Relaxed point defects in InS (I4/mmm)

Each is one defect in a periodic cell, named by the atoms that it adds and removes. Nearby atoms may have rearranged, and its site needn't be the most stable one. Unless it was free, the lattice is the bulk crystal's, which may come from another functional.

One In vacancy (In23S24, charge -1), relaxed in r2SCAN:
47
Lattice="7.9626 -7.9626 0 0 0 -11.2706 9.9533 1.9907 -5.6353" pbc="T T T"
S 12.026 -0.085 -15.193
S 9.959 1.978 -13.165
S 13.946 -6.005 -12.99
S 5.936 -2.037 -12.953
S 9.936 -1.989 -12.988
S 9.817 -6.125 -12.948
In 7.988 -3.965 -12.668
In 4.039 -0.048 -12.665
In 8.09 0.117 -12.673
In 11.834 0.095 -12.684
In 12.046 -3.893 -12.601
In 7.935 -4.096 -9.874
In 3.839 0.012 -9.888
In 7.911 -0.024 -9.885
In 3.96 -3.957 -9.814
In 11.87 -4.023 -9.803
S 5.878 -5.874 -9.551
S 10.017 -5.895 -9.569
S 13.929 -5.945 -9.54
S 6.02 -1.953 -9.487
S 9.969 -1.983 -9.529
S 13.916 -2.007 -9.503
S 3.978 -0.005 -7.36
In 9.975 1.955 -7.421
S 3.979 -3.98 -7.258
S 7.977 -4.009 -7.348
S 11.959 -3.988 -7.271
S 8.098 0.144 -7.329
S 11.852 0.089 -7.339
In 6.067 -6.068 -7.051
In 9.873 -6.078 -7.05
In 13.899 -6.016 -7.023
In 5.864 -2.128 -6.976
In 9.983 -2.082 -7.013
In 5.949 -5.925 -4.256
In 2.022 -2 -4.262
S 7.974 -7.92 -4.228
In 9.974 -5.933 -4.248
In 14.065 -5.925 -4.24
In 6.09 -1.848 -4.199
In 9.97 -1.845 -4.245
S 7.95 -3.962 -3.919
S 3.989 0.002 -3.915
S 7.934 -0.022 -3.926
S 11.918 -3.977 -3.841
S 6.071 -6.05 -1.695
In 4.042 -4.042 -1.35

One S vacancy (In24S23, charge +2), loosely relaxed in r2SCAN:
47
Lattice="7.9626 -7.9626 0 0 0 -11.2706 9.9533 1.9907 -5.6353" pbc="T T T"
In 14.006 -2.081 -15.538
S 16.009 -4.069 -15.112
S 8.169 0.218 -15.081
S 9.95 -5.981 -13.008
S 13.88 -5.991 -12.978
S 5.991 -1.985 -13.049
S 9.962 -2.048 -12.982
S 13.931 -2.011 -13.019
In 7.986 -3.996 -12.665
In 11.849 -4.046 -12.719
In 3.937 0.027 -12.66
In 7.756 -0.118 -12.637
In 8.003 -7.953 -10.041
In 7.958 -3.976 -9.872
In 12.021 -3.959 -9.933
In 15.931 -4.016 -9.865
In 3.984 -0.03 -9.868
In 7.984 -0.002 -9.884
In 11.888 0.034 -9.86
S 13.964 -5.954 -9.557
S 5.976 -1.98 -9.592
S 13.95 -2.02 -9.577
S 9.955 -1.941 -9.563
S 1.888 -1.873 -9.453
S 9.77 -6.129 -9.429
S 11.943 -3.981 -7.409
S 7.955 -3.943 -7.351
S 7.98 0.009 -7.363
S 11.959 -0.036 -7.355
S 15.901 -3.988 -7.35
S 4.034 -0.023 -7.347
In 6.064 -1.881 -7.063
In 13.984 -5.994 -7.026
In 5.861 -5.82 -6.998
In 10.088 -5.788 -6.99
In 2.169 -2.115 -6.978
In 9.95 -1.955 -7.03
In 13.91 -1.98 -7.049
In 5.891 -2.125 -4.293
In 9.97 -5.997 -4.249
In 13.915 -5.979 -4.227
In 9.936 -1.978 -4.227
S 11.965 -3.967 -3.961
S 0.012 -0.003 -3.998
S 7.952 -4.003 -3.925
S 3.947 -0.002 -3.919
In 7.94 -7.92 -1.498

One interstitial In atom (In25S24, charge +1), relaxed in r2SCAN:
49
Lattice="7.9626 -7.9626 0 0 0 -11.2706 9.9533 1.9907 -5.6353" pbc="T T T"
S 13.878 -5.936 -13.018
S 9.915 -2.004 -13.011
S 13.872 -2.034 -12.986
S 9.924 1.968 -13.007
S 9.936 -5.989 -12.947
S 5.947 -2.042 -12.832
In 11.845 -4.107 -12.707
In 15.856 -4.094 -12.655
In 7.931 -0.076 -12.709
In 11.792 -0.032 -12.668
In 7.958 -4.044 -12.601
In 3.956 0.024 -12.61
In 8.029 -7.829 -9.891
In 11.996 -4.001 -9.938
In 4.126 -3.934 -9.879
In 7.978 0.057 -9.942
In 7.996 -3.884 -9.834
In 4.074 0.139 -9.842
S 9.982 -1.929 -9.714
S 13.958 -5.95 -9.596
S 13.88 -2.02 -9.552
S 2.053 -1.942 -9.561
S 10.008 -5.995 -9.524
S 6.001 -5.942 -9.539
S 6.014 -1.964 -9.514
S 12.002 -4.043 -7.391
S 8.009 0.101 -7.417
S 7.998 -4.08 -7.318
S 15.929 -4.026 -7.344
S 3.963 -0.01 -7.283
In 10.464 -2.032 -7.25
In 5.47 -2.044 -7.056
In 9.85 -5.982 -7.006
In 14.003 -6.036 -7.043
In 14.07 -2.138 -7.009
In 9.958 1.894 -7.022
In 7.983 -1.985 -5.658
In 14.044 -5.951 -4.268
In 5.98 -5.873 -4.251
In 1.879 -1.832 -4.266
In 9.884 -5.897 -4.227
In 10.445 -1.93 -4.2
S 11.965 -3.961 -3.997
In 5.502 -1.934 -4.031
S 7.921 0.096 -3.954
S 7.965 -7.907 -3.93
S 7.914 -4.066 -3.856
S 3.932 0.067 -3.887
S 2.053 -1.941 -1.722

One interstitial In atom (In25S24, charge +3), relaxed in r2SCAN:
49
Lattice="7.9626 -7.9626 0 0 0 -11.2706 9.9533 1.9907 -5.6353" pbc="T T T"
S 9.954 -5.983 -12.986
S 13.943 -6.011 -12.985
S 5.988 -2.007 -12.961
S 9.943 -2.023 -12.953
S 13.858 -2.024 -12.96
S 9.92 1.967 -12.973
In 7.955 -0.03 -12.652
In 11.855 -4.088 -12.636
In 7.955 -3.961 -12.62
In 15.914 -4.048 -12.624
In 11.812 0.01 -12.624
In 4.022 0.076 -12.618
In 8.005 -7.929 -9.855
In 4.139 -4.018 -9.851
In 11.886 -4.043 -9.865
In 15.865 -3.928 -9.867
In 7.954 -0.004 -9.862
In 11.745 0.107 -9.863
In 7.985 -3.955 -9.831
In 4.082 0.093 -9.849
S 6.004 -5.95 -9.506
S 13.938 -5.971 -9.496
S 9.942 -5.935 -9.497
S 5.981 -1.959 -9.525
S 9.944 -1.982 -9.521
S 13.892 -2.023 -9.51
S 2.056 -1.946 -9.52
S 7.919 -4.054 -7.297
S 11.992 -4.023 -7.328
S 3.928 0.01 -7.324
S 7.998 0.055 -7.316
In 5.435 -2.011 -7.095
In 10.503 -1.994 -7.097
In 14.035 -6.035 -6.987
In 9.861 -5.925 -6.984
In 7.968 -1.991 -5.602
In 14.043 -6.015 -4.228
In 9.846 -5.909 -4.225
In 5.423 -1.983 -4.116
In 10.503 -1.974 -4.11
S 7.943 -7.942 -3.868
S 7.927 -4.042 -3.895
S 12.003 -3.994 -3.891
S 3.932 0.038 -3.885
S 8.006 0.071 -3.915
S 5.992 -5.993 -1.709
S 2.043 -1.968 -1.702
In 4.171 -4.066 -1.346
In 0.037 -0.03 -1.346

One interstitial In atom (In25S24, charge -1), relaxed in r2SCAN:
49
Lattice="7.9626 -7.9626 0 0 0 -11.2706 9.9533 1.9907 -5.6353" pbc="T T T"
S 13.888 -5.933 -12.952
S 13.907 -1.996 -12.974
S 9.943 1.948 -13.006
S 9.924 -5.991 -12.934
S 5.948 -2.042 -12.828
S 9.915 -1.974 -12.834
In 11.902 -4.134 -12.708
In 15.929 -4.085 -12.664
In 7.95 -0.136 -12.731
In 7.965 -4.115 -12.588
In 3.99 -0.007 -12.596
In 11.873 -0.04 -12.649
In 7.959 0.169 -9.98
In 7.964 -7.865 -9.899
In 11.952 -3.958 -9.933
In 4.074 -3.931 -9.886
In 7.986 -3.846 -9.828
In 4.02 0.14 -9.815
S 6.026 -2.002 -9.651
S 9.976 -1.929 -9.72
S 10.009 -6.028 -9.582
S 5.973 -5.949 -9.563
S 13.935 -5.919 -9.615
S 2.06 -1.961 -9.564
S 13.886 -2.034 -9.558
S 7.978 0.176 -7.471
S 11.951 -4.076 -7.383
S 7.986 -4.205 -7.33
S 15.903 -4.003 -7.327
In 10.384 -2.01 -7.252
S 4.036 -0.039 -7.256
In 5.637 -2.024 -7.16
In 9.874 -5.99 -7.035
In 13.961 -6.014 -7.041
In 14.02 -2.136 -7.024
In 9.945 1.925 -7.047
In 8.019 -1.986 -5.682
In 14.007 -5.951 -4.237
In 5.978 -5.879 -4.245
In 9.934 -5.903 -4.234
In 1.913 -1.826 -4.244
S 7.999 -7.905 -3.965
S 11.942 -3.957 -3.991
In 10.319 -1.955 -4.047
In 5.541 -1.943 -4.049
S 7.915 0.154 -3.974
S 3.932 0.12 -3.864
S 7.94 -4.08 -3.845
S 2.015 -1.945 -1.702

One interstitial In atom (In25S24, charge +2, atomic moments summing to 0.7 μB), relaxed in r2SCAN:
49
Lattice="7.9626 -7.9626 0 0 0 -11.2706 9.9533 1.9907 -5.6353" pbc="T T T"
S 9.944 -5.983 -12.99
S 13.905 -5.972 -13.02
S 9.927 -2.017 -13.019
S 13.868 -2.032 -12.994
S 9.925 1.975 -13.01
S 5.965 -2.021 -12.912
In 11.86 -4.112 -12.692
In 15.864 -4.065 -12.653
In 7.932 -0.087 -12.699
In 11.766 -0.028 -12.66
In 7.95 -4.044 -12.624
In 3.992 0.038 -12.624
In 8.022 -7.859 -9.893
In 11.948 -4.013 -9.921
In 4.153 -3.938 -9.886
In 7.984 0.066 -9.921
In 7.999 -3.876 -9.846
In 4.069 0.146 -9.85
S 13.949 -5.945 -9.556
S 2.066 -1.943 -9.551
S 9.964 -1.945 -9.628
S 9.988 -5.967 -9.525
S 6.004 -5.949 -9.536
S 6.004 -1.96 -9.525
S 13.894 -2.017 -9.545
S 12.004 -4.025 -7.375
S 15.932 -4.012 -7.357
S 8.007 0.081 -7.387
S 7.97 -4.07 -7.332
S 3.952 0.004 -7.313
In 10.478 -2.012 -7.192
In 5.444 -2.02 -7.079
In 13.994 -6.058 -7.031
In 9.814 -5.972 -7.008
In 9.968 1.911 -7.021
In 7.97 -1.991 -5.646
In 14.081 -5.957 -4.266
In 5.968 -5.889 -4.252
In 1.859 -1.837 -4.262
In 9.898 -5.881 -4.246
In 10.481 -1.95 -4.193
In 5.467 -1.957 -4.081
S 11.972 -3.974 -3.959
S 7.96 -7.923 -3.916
S 7.926 -4.05 -3.887
S 3.928 0.052 -3.898
S 7.953 0.089 -3.944
S 2.034 -1.949 -1.729
In 4.132 -4.125 -1.379

One interstitial S atom (In24S25, charge +2), loosely relaxed in r2SCAN:
49
Lattice="7.9626 -7.9626 0 0 0 -11.2706 9.9533 1.9907 -5.6353" pbc="T T T"
S 12.032 -3.915 -15.085
S 9.923 -1.989 -13.075
S 9.889 1.874 -13.059
S 13.964 -5.951 -12.963
S 10.027 -6.007 -12.881
S 6.092 -2.029 -12.671
In 8.109 -0.204 -12.679
In 12.073 -4.217 -12.587
In 15.971 -4.221 -12.611
In 7.939 -4.005 -12.603
In 12.053 -0.128 -12.622
In 3.754 -0.008 -12.536
In 7.839 0.264 -9.984
In 11.744 -3.899 -9.869
In 0.324 -0.014 -9.906
In 11.651 0.006 -9.88
In 7.962 -4.078 -9.808
In 4.216 -4.011 -9.773
In 4.169 0.018 -9.802
S 6.042 -1.927 -9.693
S 9.992 -2.018 -9.566
S 13.914 -5.955 -9.524
S 5.998 -5.92 -9.489
S 13.984 -2.087 -9.475
S 2.065 -1.971 -9.519
S 9.983 -5.973 -9.418
S 8.079 0.043 -7.504
S 11.951 -4.013 -7.353
S 15.937 -4.058 -7.312
S 7.932 -3.865 -7.279
S 4.123 -3.845 -7.226
In 6.023 -1.979 -7.248
S 4.078 -0.102 -7.249
In 17.795 -5.951 -7.012
In 14.016 -5.941 -7.002
In 9.859 -2.031 -7.038
In 10.123 -6.058 -6.908
In 13.739 -2.1 -6.892
S 7.3 -1.53 -4.943
In 10.326 -2.011 -4.29
In 13.829 -5.91 -4.227
In 6.053 -5.824 -4.222
In 9.823 -5.96 -4.143
S 7.861 0.235 -4.025
S 8.043 -7.924 -3.902
S 8.05 -4.193 -3.829
S 4.002 0.09 -3.81
In 5.293 -2.001 -3.668
S 2.071 -2.045 -1.739

One interstitial S atom (In24S25, charge -2), loosely relaxed in r2SCAN:
49
Lattice="7.9626 -7.9626 0 0 0 -11.2706 9.9533 1.9907 -5.6353" pbc="T T T"
S 7.974 -1.993 -14.09
S 10.001 -5.969 -12.997
S 13.898 -5.966 -13.01
In 7.926 -4.243 -12.799
In 7.985 0.174 -12.777
In 15.936 -4.119 -12.673
S 5.471 -2.089 -12.703
S 10.468 -2.056 -12.736
In 11.963 -4.122 -12.648
In 3.823 -0.202 -12.621
In 7.942 -3.723 -10.009
In 7.936 -7.703 -9.911
In 15.858 -3.964 -9.916
In 11.935 -3.851 -9.887
In 4.006 -3.805 -9.874
In 7.971 0.062 -9.935
In 3.972 0.226 -9.891
S 13.97 -5.975 -9.551
S 5.955 -5.829 -9.551
S 9.912 1.962 -9.551
S 9.937 -5.951 -9.528
S 9.956 -1.95 -9.49
S 1.961 -1.919 -9.541
S 5.982 -1.931 -9.481
S 7.985 -4.036 -7.453
S 11.914 -3.98 -7.369
S 15.854 -3.987 -7.354
S 4.001 -0.043 -7.373
S 7.953 -0.017 -7.373
S 11.879 -0.028 -7.367
S 7.99 -7.953 -7.33
S 4.027 -3.958 -7.34
In 10.046 -6.18 -7.021
In 13.936 -6.155 -7.026
In 2.16 -2.123 -6.996
In 13.872 -2.145 -7.002
In 9.931 1.816 -7.027
In 6.1 -2.215 -6.933
In 9.881 -2.202 -6.936
In 10.019 -5.917 -4.279
In 13.998 -5.75 -4.285
In 1.939 -1.836 -4.252
S 7.956 -4.478 -4.183
In 5.773 -1.934 -4.124
In 10.158 -1.872 -4.137
S 8.009 0.569 -4.146
S 3.994 -3.99 -3.954
S 11.936 -4.009 -3.946
S 4.013 0.026 -3.888

One interstitial S atom (In24S25, charge -4), loosely relaxed in r2SCAN:
49
Lattice="7.9626 -7.9626 0 0 0 -11.2706 9.9533 1.9907 -5.6353" pbc="T T T"
S 8.031 -2.168 -13.912
S 13.922 -5.987 -12.996
S 9.93 -5.911 -12.921
S 10.557 -1.857 -12.775
In 7.854 -4.345 -12.731
In 11.936 -4.062 -12.658
In 15.899 -4.095 -12.74
S 5.409 -2.065 -12.696
In 8.056 0.11 -12.747
In 3.817 -0.138 -12.614
In 15.871 -4.032 -9.969
In 7.948 -3.749 -9.972
In 7.925 -7.748 -9.91
In 4.011 -3.821 -9.883
In 11.96 -3.838 -9.881
In 7.976 0.039 -9.936
In 3.941 0.182 -9.877
S 2.067 -1.831 -9.655
S 13.943 -5.974 -9.616
S 5.945 -5.884 -9.627
S 9.96 -1.983 -9.571
S 13.922 -2.019 -9.598
S 9.923 1.964 -9.559
S 9.937 -5.971 -9.534
S 5.988 -1.941 -9.468
S 7.972 -4.058 -7.429
S 4.083 -3.963 -7.352
S 11.886 -3.985 -7.353
S 15.799 -3.989 -7.389
S 7.936 -0.032 -7.368
S 11.831 -0.034 -7.375
S 8.013 -7.947 -7.339
S 4.039 -0.013 -7.327
In 13.944 -6.121 -7.054
In 2.249 -1.993 -7.054
In 10.008 -6.109 -7.003
In 9.89 -2.149 -6.972
In 13.826 -2.118 -7.026
In 9.899 1.775 -7.038
In 6.103 -2.186 -6.884
In 13.966 -5.819 -4.279
In 2.003 -1.828 -4.275
In 10.003 -5.932 -4.224
S 7.905 -4.493 -4.24
In 10.099 -1.807 -4.133
S 8.024 0.433 -4.096
In 5.883 -1.928 -4.041
S 11.936 -3.989 -3.928
S 3.991 0.068 -3.879

One interstitial S atom (In24S25, charge +1, atomic moments summing to 0.7 μB), loosely relaxed in r2SCAN:
49
Lattice="7.9626 -7.9626 0 0 0 -11.2706 9.9533 1.9907 -5.6353" pbc="T T T"
S 7.966 0.521 -14.925
S 9.909 -1.989 -13.044
S 13.881 -2.008 -12.974
S 10.008 -6.058 -12.942
S 13.887 -5.908 -12.947
S 5.997 -2.04 -12.875
In 12.042 -4.176 -12.614
In 15.944 -4.203 -12.613
In 7.96 -4.079 -12.613
In 3.891 -0.086 -12.604
In 12.01 -0.13 -12.637
In 7.979 -0.382 -12.532
In 8.223 -7.893 -9.852
In 4.247 -3.944 -9.853
In 11.788 -3.927 -9.882
In 11.721 0.03 -9.881
In 7.941 0.262 -9.89
In 7.951 -4.006 -9.806
In 4.141 0.054 -9.843
S 5.984 -1.966 -9.576
S 9.986 -1.999 -9.575
S 13.922 -5.963 -9.53
S 6.01 -5.898 -9.489
S 9.993 -5.908 -9.469
S 13.96 -2.063 -9.513
S 2 -1.943 -9.532
S 11.972 -4.009 -7.367
S 7.988 -0.02 -7.438
S 8.031 -7.921 -7.314
S 15.901 -4.079 -7.31
S 7.961 -3.899 -7.265
S 4.001 -0.058 -7.32
In 5.953 -2.116 -7.064
In 9.939 -2.095 -7.06
In 13.985 -6.011 -7.002
In 13.783 -2.15 -6.964
In 9.895 1.953 -6.987
In 9.98 -6.192 -6.949
S 7.801 -1.233 -4.618
In 10.361 -1.985 -4.291
In 6.005 -5.89 -4.216
In 13.797 -5.911 -4.229
In 9.864 -5.842 -4.191
In 5.487 -2.05 -4.075
S 7.995 -7.94 -3.888
S 7.937 -4.174 -3.854
S 11.904 -3.993 -3.869
S 4.041 0.023 -3.876
S 2.06 -2.009 -1.744

In in place of one S atom (In25S23, charge +1), loosely relaxed in r2SCAN:
48
Lattice="7.9626 -7.9626 0 0 0 -11.2706 9.9533 1.9907 -5.6353" pbc="T T T"
S 9.955 -5.996 -12.969
S 13.878 -6.01 -13.014
S 9.895 -2.075 -13.002
S 5.947 -2.015 -13.023
S 13.939 -2.015 -12.937
In 8.009 -4.109 -12.707
In 11.881 -4.116 -12.694
In 15.761 -3.902 -12.699
In 7.786 -0.237 -12.688
In 3.932 -0.085 -12.699
In 12.117 -0.192 -12.626
In 3.962 -3.874 -9.882
In 7.939 -3.9 -9.922
In 11.932 -3.936 -9.903
In 3.937 0.079 -9.908
In 7.95 0.068 -9.838
In 7.928 -7.838 -9.729
S 5.884 -5.872 -9.569
S 10.01 -5.876 -9.577
S 13.987 -5.941 -9.567
S 13.947 -2.016 -9.581
S 5.982 -1.943 -9.634
S 9.94 -1.915 -9.577
S 2.014 -1.999 -9.493
S 7.965 -3.987 -7.395
S 4.032 -0.015 -7.384
S 11.975 -3.957 -7.322
S 15.909 -4.005 -7.312
S 11.953 -0.076 -7.285
S 7.948 -0.026 -7.307
In 10.188 -5.851 -7.077
In 6.086 -1.996 -7.082
In 14.014 -6.086 -7.029
In 14.015 -2.092 -7.032
In 9.958 -2.027 -7.027
In 9.99 1.924 -6.935
In 0.059 -0.005 -6.626
In 13.934 -5.824 -4.254
In 5.978 -1.846 -4.292
In 5.94 -5.883 -4.185
In 9.994 -5.842 -4.209
In 9.943 -1.846 -4.239
In 1.998 -1.964 -4.148
S 7.94 -4.046 -3.981
S 11.949 -3.945 -3.955
S 0.019 -0.019 -3.967
S 3.902 -0.03 -3.97
S 7.946 0.013 -3.911

In in place of one S atom (In25S23, charge +3), loosely relaxed in r2SCAN:
48
Lattice="7.9626 -7.9626 0 0 0 -11.2706 9.9533 1.9907 -5.6353" pbc="T T T"
S 8.131 0.188 -15.139
S 9.936 -6.005 -12.972
S 13.869 -5.977 -13.001
S 6.006 -1.983 -13.041
S 9.96 -2.048 -12.997
S 13.93 -2.02 -12.998
In 11.852 -4.053 -12.718
In 7.989 -4.009 -12.684
In 15.789 -3.854 -12.679
In 7.746 -0.136 -12.677
In 3.917 0.009 -12.671
In 0.055 -0.007 -9.955
In 4.077 -4.031 -9.9
In 7.973 -3.965 -9.893
In 11.976 -3.975 -9.931
In 3.986 -0.008 -9.884
In 7.934 -0.024 -9.851
S 13.989 -5.945 -9.573
S 5.987 -1.98 -9.604
S 13.951 -2.01 -9.581
S 9.959 -1.916 -9.578
S 9.802 -6.079 -9.485
S 6.035 -6.029 -9.531
S 1.923 -1.897 -9.494
S 7.96 -3.953 -7.368
S 11.956 -3.979 -7.387
S 4.046 -0.023 -7.366
S 15.91 -4.004 -7.321
S 7.978 0.022 -7.336
S 11.944 -0.041 -7.294
In 6.081 -1.876 -7.064
In 13.972 -6.016 -7.036
In 10.107 -5.777 -7.026
In 2.173 -2.145 -7.01
In 9.924 -1.953 -7.032
In 13.873 -1.981 -7.043
In 7.999 -7.937 -6.517
In 5.9 -2.05 -4.291
In 5.922 -5.922 -4.186
In 10.034 -5.89 -4.202
In 13.943 -5.938 -4.247
In 1.985 -1.977 -4.161
In 9.948 -1.945 -4.241
S 7.954 -4.033 -3.95
S 11.955 -3.965 -3.973
S 0.041 -0.022 -3.939
S 3.915 -0.032 -3.936
In 7.915 -7.9 -1.401

In in place of one S atom (In25S23, charge -1), relaxed in r2SCAN:
48
Lattice="7.9626 -7.9626 0 0 0 -11.2706 9.9533 1.9907 -5.6353" pbc="T T T"
S 15.826 -3.9 -15.166
S 9.952 -5.961 -13.045
S 13.787 -6.031 -13.015
S 5.969 -1.964 -13.001
S 9.908 -2.027 -12.982
S 13.935 -2.006 -12.907
In 15.66 -4.078 -12.66
In 8.025 -4.037 -12.688
In 11.859 -4.006 -12.663
In 3.925 -0.114 -12.721
In 7.816 -0.014 -12.667
In 3.974 -3.909 -9.873
In 7.958 -3.903 -9.898
In 11.913 -3.937 -9.867
In 7.889 -0.001 -9.859
In 3.955 0.102 -9.937
In 7.98 -7.877 -9.836
S 10.085 -5.863 -9.666
S 9.962 1.961 -9.702
S 13.962 -5.897 -9.569
S 5.953 -2.068 -9.583
S 2.051 -2.008 -9.527
S 9.993 -1.964 -9.549
S 8.005 -4.015 -7.385
S 4.106 -0.03 -7.409
S 11.939 -4.019 -7.309
S 15.911 -3.995 -7.308
S 11.942 -0.065 -7.307
S 7.958 -0.048 -7.337
In 10.165 -6.112 -7.106
In 6.135 -2.097 -7.054
In 14.048 -6.083 -7.044
In 2.185 -2.066 -7.015
In 9.984 -2.139 -7.003
In 13.968 -2.045 -7.035
In 9.972 1.968 -7.046
In 0.015 -0.009 -6.845
In 9.985 -5.764 -4.302
In 13.905 -5.797 -4.272
In 5.966 -1.847 -4.271
In 5.952 -5.863 -4.188
In 1.996 -1.961 -4.184
In 9.897 -1.832 -4.222
S 7.923 -3.96 -3.953
S 3.925 -0.052 -3.986
S 4.002 -3.94 -3.943
S 11.995 -3.888 -3.921
S 7.93 0.013 -3.936

In in place of one S atom (In25S23, charge -3), loosely relaxed in r2SCAN:
48
Lattice="7.9626 -7.9626 0 0 0 -11.2706 9.9533 1.9907 -5.6353" pbc="T T T"
S 9.977 -5.976 -13.041
S 13.887 -6.006 -12.959
S 9.92 -2.116 -12.976
S 5.978 -1.975 -12.959
S 13.863 -1.961 -12.877
In 11.858 -0.179 -12.655
In 4.02 -0.124 -12.666
In 8.012 -4.168 -12.644
In 11.975 -4.101 -12.627
In 15.955 -4.095 -12.634
In 7.977 -0.142 -12.638
In 9.985 1.894 -12.6
In 7.975 -7.845 -9.899
In 7.956 -3.808 -9.872
In 3.909 0.122 -9.886
In 7.901 0.13 -9.855
In 3.979 -3.879 -9.821
In 11.916 -3.871 -9.841
S 10.05 -5.839 -9.687
S 9.94 1.971 -9.747
S 2.081 -2.05 -9.622
S 5.921 -2.027 -9.561
S 13.921 -5.889 -9.525
S 5.842 -5.839 -9.531
S 9.945 -2.015 -9.538
S 4.036 0.008 -7.36
S 11.904 -4.034 -7.282
S 15.94 -4.019 -7.341
S 7.945 -3.946 -7.338
S 7.931 -0.062 -7.322
S 11.963 -0.044 -7.327
In 9.971 -6.087 -7.103
In 9.971 1.907 -7.112
In 13.962 -6.155 -6.999
In 5.959 -2.117 -7.022
In 9.999 -2.113 -7.007
In 13.986 -2.115 -6.975
In 10.018 -5.745 -4.304
In 5.912 -5.779 -4.23
In 13.921 -5.79 -4.216
In 2.119 -1.921 -4.234
In 5.998 -1.826 -4.234
In 9.918 -1.834 -4.232
S 3.981 -3.931 -3.86
S 7.941 -3.908 -3.897
S 12.006 -3.886 -3.891
S 7.94 -0.031 -3.928
S 4.034 0.056 -3.922

In in place of one S atom (In25S23, charge +2, atomic moments summing to 0.7 μB), loosely relaxed in r2SCAN:
48
Lattice="7.9626 -7.9626 0 0 0 -11.2706 9.9533 1.9907 -5.6353" pbc="T T T"
S 9.932 -6.021 -12.968
S 13.874 -6 -13.008
S 9.92 -2.071 -13
S 5.964 -2.01 -13.021
S 13.941 -2.017 -12.961
In 8.005 -4.099 -12.69
In 11.87 -4.122 -12.699
In 15.753 -3.908 -12.69
In 7.789 -0.234 -12.687
In 3.943 -0.073 -12.683
In 12.112 -0.199 -12.634
In 3.963 -3.857 -9.887
In 7.945 -3.891 -9.909
In 11.932 -3.924 -9.911
In 3.954 0.087 -9.896
In 7.936 0.061 -9.853
In 7.93 -7.834 -9.84
S 5.948 -5.94 -9.553
S 13.985 -5.94 -9.563
S 13.937 -2 -9.577
S 5.988 -1.945 -9.618
S 9.953 -1.914 -9.577
S 9.932 -5.945 -9.545
S 1.985 -1.958 -9.496
S 7.969 -3.975 -7.384
S 4.04 -0.02 -7.375
S 11.972 -3.967 -7.345
S 15.92 -4.017 -7.315
S 7.973 -0.003 -7.329
S 11.934 -0.044 -7.288
In 10.188 -5.856 -7.058
In 6.093 -1.989 -7.071
In 14.007 -6.09 -7.025
In 14.004 -2.11 -7.035
In 9.95 -2.037 -7.028
In 10 1.893 -6.984
In 0.049 0.005 -6.6
In 13.926 -5.834 -4.251
In 5.968 -1.861 -4.283
In 5.93 -5.869 -4.186
In 9.992 -5.838 -4.205
In 1.993 -1.949 -4.155
In 9.941 -1.858 -4.24
S 7.943 -4.04 -3.963
S 11.944 -3.956 -3.955
S 0.018 -0.009 -3.97
S 3.902 -0.03 -3.952
S 8 0.06 -3.901

In in place of one S atom (In25S23, charge -2, atomic moments summing to 0.6 μB), loosely relaxed in r2SCAN:
48
Lattice="7.9626 -7.9626 0 0 0 -11.2706 9.9533 1.9907 -5.6353" pbc="T T T"
S 9.967 -5.968 -13.045
S 13.85 -6.006 -12.994
S 9.912 -2.083 -12.987
S 5.968 -1.975 -12.983
S 13.911 -1.996 -12.904
In 8.008 -4.102 -12.683
In 11.918 -4.084 -12.654
In 15.829 -4.069 -12.675
In 12.02 -0.161 -12.667
In 3.955 -0.108 -12.704
In 7.887 -0.107 -12.661
In 9.979 1.928 -12.519
In 3.972 -3.872 -9.859
In 7.961 -3.858 -9.896
In 11.91 -3.885 -9.867
In 3.948 0.122 -9.919
In 7.903 0.078 -9.853
In 7.973 -7.828 -9.85
S 10.053 -5.845 -9.688
S 9.956 1.968 -9.732
S 5.872 -5.867 -9.556
S 13.942 -5.891 -9.552
S 2.067 -2.026 -9.59
S 5.932 -2.039 -9.573
S 9.971 -1.995 -9.549
S 7.964 -3.977 -7.368
S 4.058 -0.007 -7.392
S 11.923 -4.023 -7.304
S 15.928 -4.024 -7.331
S 7.941 -0.052 -7.318
S 11.963 -0.058 -7.321
In 10.047 -6.098 -7.121
In 9.97 1.9 -7.073
In 13.989 -6.121 -7.025
In 6.04 -2.106 -7.034
In 9.988 -2.121 -7.014
In 13.99 -2.128 -7.007
In 10.011 -5.74 -4.305
In 5.984 -1.815 -4.254
In 5.931 -5.806 -4.208
In 13.913 -5.806 -4.249
In 2.028 -1.916 -4.207
In 9.912 -1.827 -4.231
S 3.986 0.008 -3.968
S 3.995 -3.937 -3.904
S 7.938 -3.943 -3.943
S 12.004 -3.886 -3.915
S 7.937 -0.007 -3.945

S in place of one In atom (In23S25, charge +1), relaxed in r2SCAN:
48
Lattice="7.9626 -7.9626 0 0 0 -11.2706 9.9533 1.9907 -5.6353" pbc="T T T"
S 9.967 1.413 -15.724
S 11.617 0.225 -15.354
S 15.909 -3.967 -15.135
S 6.227 -1.758 -13.126
S 13.993 -5.989 -13.018
S 9.956 -1.948 -13.032
S 9.881 -6.13 -12.871
In 4.003 0.174 -12.679
In 8.021 0.219 -12.704
In 7.958 -3.704 -12.634
In 12.016 -3.658 -12.622
In 8.021 -4.312 -9.903
In 11.83 -4.187 -9.87
In 4.357 -4.051 -9.917
In 8.044 -0.123 -9.927
In 11.751 -0.058 -9.91
In 4.106 -0.038 -9.906
In 15.805 -4.023 -9.812
S 5.967 -1.969 -9.574
S 9.965 -2.012 -9.559
S 9.963 1.927 -9.575
S 9.992 -5.963 -9.506
S 13.891 -5.938 -9.533
S 3.783 -3.755 -7.495
S 7.925 -3.967 -7.383
S 3.95 -0.032 -7.392
S 7.947 -0.006 -7.375
S 11.929 -0.004 -7.374
S 16.032 -4.129 -7.255
S 11.952 -3.936 -7.329
S 7.96 -7.913 -7.069
In 6.175 -6.011 -6.965
In 9.929 -6.005 -6.967
In 14.016 -5.839 -7.016
In 9.895 -1.952 -7.045
In 6.055 -1.884 -7.044
In 13.59 -1.933 -6.956
In 1.996 -1.782 -7.049
In 13.745 -5.985 -4.255
In 9.916 -2.291 -4.273
In 5.814 -2.186 -4.28
In 9.918 -6.072 -4.163
S 8.306 0.233 -4.099
S 7.97 -4.045 -3.878
S 4.004 0.007 -3.921
S 11.862 -4.075 -3.839
S 4.075 -4.011 -3.798
In 7.971 -7.904 -1.468
